Relaxed crystal structures

VFe14Ge (Pm-3m), relaxed in r2SCAN:
{"group": "Pm-3m", "cell": {"a": 5.75}, "sites": [["Ge", "1a", 0, 0, 0], ["V", "1b", 0.5, 0.5, 0.5], ["Fe", "3c", 0, 0.5, 0.5], ["Fe", "3d", 0.5, 0, 0], ["Fe", "8g", 0.2513, 0.2513, 0.2513]]}
